Relaxed structures: R-3m PtTe(0001) on Fm-3m SrCl2(110)

10 cells of PtTe(0001) on 4 of SrCl2(110), with [10-10] along [001]; the film is strained by +1.5% and −0.5% in the plane and −0.4% along its normal. The learned potential PET-MAD placed the film on the substrate, for up to three pairs of terminations. DFT then relaxed up to 6 Å on each side of the interface, with the rest of the substrate held and the rest of the film rigid, and the same atoms of each slab alone.

The interface (64 Cl, 40 Pt, 32 Sr and 40 Te atoms), relaxed in r2SCAN+rVV10:
176
Lattice="0 6.9622 0 -19.6919 0 0 0 0 44.8" pbc="T T F"
Cl -14.771 1.791 6.866
Cl -9.848 1.791 6.866
Cl -4.925 1.791 6.866
Cl -0.002 1.791 6.866
Cl -14.771 5.178 6.871
Cl -9.848 5.178 6.871
Cl -4.925 5.178 6.871
Cl -0.003 5.178 6.871
Sr -17.235 3.483 7.18
Sr -12.312 3.483 7.18
Sr -7.389 3.483 7.18
Sr -2.466 3.483 7.18
Sr -14.768 0.003 9.29
Sr -9.845 0.003 9.29
Sr -4.922 0.003 9.29
Sr 0.001 0.003 9.29
Cl -17.23 1.719 9.444
Cl -12.307 1.719 9.444
Cl -7.384 1.719 9.444
Cl -2.461 1.719 9.444
Cl -17.229 5.247 9.447
Cl -12.306 5.247 9.447
Cl -7.383 5.247 9.447
Cl -2.46 5.247 9.447
Cl -14.769 1.74 11.87
Cl -9.846 1.74 11.87
Cl -4.923 1.74 11.87
Cl 0 1.74 11.87
Sr -17.23 3.481 11.87
Sr -12.307 3.481 11.87
Sr -7.385 3.481 11.87
Sr -2.462 3.481 11.87
Cl -14.769 5.222 11.87
Cl -9.846 5.222 11.87
Cl -4.923 5.222 11.87
Cl 0 5.222 11.87
Sr -14.769 0 14.331
Sr -9.846 0 14.331
Sr -4.923 0 14.331
Sr 0 0 14.331
Cl -17.23 1.74 14.331
Cl -12.307 1.74 14.331
Cl -7.385 1.74 14.331
Cl -2.462 1.74 14.331
Cl -17.23 5.222 14.331
Cl -12.307 5.222 14.331
Cl -7.385 5.222 14.331
Cl -2.462 5.222 14.331
Cl -14.769 1.74 16.793
Cl -9.846 1.74 16.793
Cl -4.923 1.74 16.793
Cl 0 1.74 16.793
Sr -17.23 3.481 16.793
Sr -12.307 3.481 16.793
Sr -7.385 3.481 16.793
Sr -2.462 3.481 16.793
Cl -14.769 5.222 16.793
Cl -9.846 5.222 16.793
Cl -4.923 5.222 16.793
Cl 0 5.222 16.793
Sr -14.769 0 19.255
Sr -9.846 0 19.255
Sr -4.923 0 19.255
Sr 0 0 19.255
Cl -17.23 1.74 19.255
Cl -12.307 1.74 19.255
Cl -7.385 1.74 19.255
Cl -2.462 1.74 19.255
Cl -17.23 5.222 19.255
Cl -12.307 5.222 19.255
Cl -7.385 5.222 19.255
Cl -2.462 5.222 19.255
Cl -4.923 5.179 21.648
Cl -14.769 1.748 21.705
Cl -19.682 1.761 21.675
Cl -9.857 1.76 21.678
Cl -4.924 1.768 21.654
Cl -14.77 5.207 21.703
Cl -9.839 5.193 21.672
Cl -0.007 5.191 21.669
Sr -17.225 3.476 21.795
Sr -12.313 3.476 21.796
Sr -7.389 3.474 21.789
Sr -2.458 3.474 21.789
Sr -4.923 6.945 23.91
Sr -14.77 6.958 24.021
Sr -9.836 6.952 23.959
Sr -0.011 6.952 23.954
Cl -17.232 1.708 24.236
Cl -12.307 1.709 24.24
Cl -7.383 1.685 24.185
Cl -2.464 1.684 24.184
Cl -17.256 5.239 24.199
Cl -12.285 5.239 24.198
Cl -7.364 5.236 24.219
Cl -2.48 5.237 24.22
Te -18.673 3.407 27.33
Te -14.74 3.416 27.314
Te -10.807 3.408 27.328
Te -6.869 3.401 27.354
Te -2.921 3.401 27.355
Te -16.689 6.877 27.384
Te -12.79 6.876 27.387
Te -8.851 6.882 27.362
Te -4.895 6.885 27.364
Te -0.939 6.883 27.362
Pt -18.669 1.119 28.572
Pt -14.74 1.139 28.585
Pt -10.811 1.121 28.573
Pt -6.87 1.106 28.571
Pt -2.92 1.106 28.571
Pt -16.706 4.574 28.573
Pt -12.774 4.573 28.573
Pt -8.842 4.581 28.567
Pt -4.895 4.581 28.565
Pt -0.948 4.581 28.567
Pt -8.835 2.259 30.04
Pt -4.895 2.256 30.033
Pt -0.953 2.258 30.039
Pt -18.673 5.736 30.048
Pt -14.74 5.748 30.044
Pt -10.808 5.737 30.048
Pt -16.712 2.26 30.06
Pt -12.769 2.259 30.061
Pt -6.866 5.722 30.052
Pt -2.924 5.721 30.053
Te -18.68 3.437 31.295
Te -14.741 3.447 31.294
Te -10.8 3.438 31.295
Te -6.865 3.422 31.293
Te -2.924 3.421 31.293
Te -16.711 6.918 31.298
Te -12.77 6.918 31.299
Te -8.831 6.916 31.285
Te -4.894 6.914 31.283
Te -0.958 6.916 31.285
Te -18.678 1.229 33.964
Te -14.739 1.229 33.964
Te -10.801 1.229 33.964
Te -6.863 1.229 33.964
Te -2.924 1.229 33.964
Te -16.709 4.71 33.964
Te -12.77 4.71 33.964
Te -8.832 4.71 33.964
Te -4.893 4.71 33.964
Te -0.955 4.71 33.964
Pt -16.709 2.411 35.205
Pt -12.771 2.411 35.205
Pt -8.832 2.411 35.205
Pt -4.894 2.411 35.205
Pt -0.956 2.411 35.205
Pt -18.678 5.892 35.205
Pt -14.74 5.892 35.205
Pt -10.802 5.892 35.205
Pt -6.863 5.892 35.205
Pt -2.925 5.892 35.205
Pt -16.71 0.106 36.685
Pt -12.772 0.106 36.685
Pt -8.834 0.106 36.685
Pt -4.895 0.106 36.685
Pt -0.957 0.106 36.685
Pt -18.68 3.587 36.685
Pt -14.741 3.587 36.685
Pt -10.803 3.587 36.685
Pt -6.864 3.587 36.685
Pt -2.926 3.587 36.685
Te -18.68 1.29 37.904
Te -14.742 1.29 37.904
Te -10.803 1.29 37.904
Te -6.865 1.29 37.904
Te -2.926 1.29 37.904
Te -16.711 4.771 37.904
Te -12.772 4.771 37.904
Te -8.834 4.771 37.904
Te -4.896 4.771 37.904
Te -0.957 4.771 37.904

The strained slab of R-3m PtTe(0001) alone (40 Pt and 40 Te atoms), relaxed in r2SCAN+rVV10:
80
Lattice="0 6.9622 0 -19.6919 0 0 0 0 24" pbc="T T F"
Te -18.674 3.367 6.717
Te -14.736 3.367 6.717
Te -10.797 3.367 6.717
Te -6.859 3.367 6.717
Te -2.921 3.367 6.717
Te -16.705 6.848 6.717
Te -12.767 6.848 6.717
Te -8.828 6.848 6.717
Te -4.89 6.849 6.717
Te -0.952 6.848 6.717
Pt -18.674 1.071 7.942
Pt -14.736 1.071 7.942
Pt -10.797 1.071 7.942
Pt -6.859 1.071 7.942
Pt -2.921 1.071 7.942
Pt -16.705 4.552 7.942
Pt -12.767 4.552 7.942
Pt -8.828 4.552 7.942
Pt -4.89 4.552 7.942
Pt -0.951 4.552 7.942
Pt -16.705 2.214 9.419
Pt -12.767 2.214 9.418
Pt -8.828 2.214 9.419
Pt -4.89 2.214 9.419
Pt -0.952 2.214 9.419
Pt -18.674 5.695 9.419
Pt -14.736 5.695 9.419
Pt -10.797 5.695 9.419
Pt -6.859 5.695 9.419
Pt -2.921 5.695 9.419
Te -18.674 3.392 10.665
Te -14.736 3.392 10.665
Te -10.798 3.392 10.665
Te -6.859 3.392 10.665
Te -2.921 3.392 10.665
Te -16.705 6.873 10.665
Te -12.767 6.873 10.665
Te -8.828 6.873 10.665
Te -4.89 6.873 10.665
Te -0.952 6.873 10.665
Te -18.673 1.132 13.359
Te -14.735 1.132 13.359
Te -10.796 1.132 13.359
Te -6.858 1.132 13.359
Te -2.919 1.132 13.359
Te -16.704 4.613 13.359
Te -12.765 4.613 13.359
Te -8.827 4.613 13.359
Te -4.888 4.613 13.359
Te -0.95 4.613 13.359
Pt -16.704 2.313 14.6
Pt -12.766 2.313 14.6
Pt -8.828 2.313 14.6
Pt -4.889 2.313 14.6
Pt -0.951 2.313 14.6
Pt -18.674 5.794 14.6
Pt -14.735 5.794 14.6
Pt -10.797 5.794 14.6
Pt -6.858 5.794 14.6
Pt -2.92 5.794 14.6
Pt -16.706 0.009 16.08
Pt -12.767 0.009 16.08
Pt -8.829 0.009 16.08
Pt -4.89 0.009 16.08
Pt -0.952 0.009 16.08
Pt -18.675 3.49 16.08
Pt -14.736 3.49 16.08
Pt -10.798 3.49 16.08
Pt -6.859 3.49 16.08
Pt -2.921 3.49 16.08
Te -18.675 1.192 17.299
Te -14.737 1.192 17.299
Te -10.798 1.192 17.299
Te -6.86 1.192 17.299
Te -2.921 1.192 17.299
Te -16.706 4.673 17.299
Te -12.767 4.673 17.299
Te -8.829 4.673 17.299
Te -4.891 4.673 17.299
Te -0.952 4.673 17.299
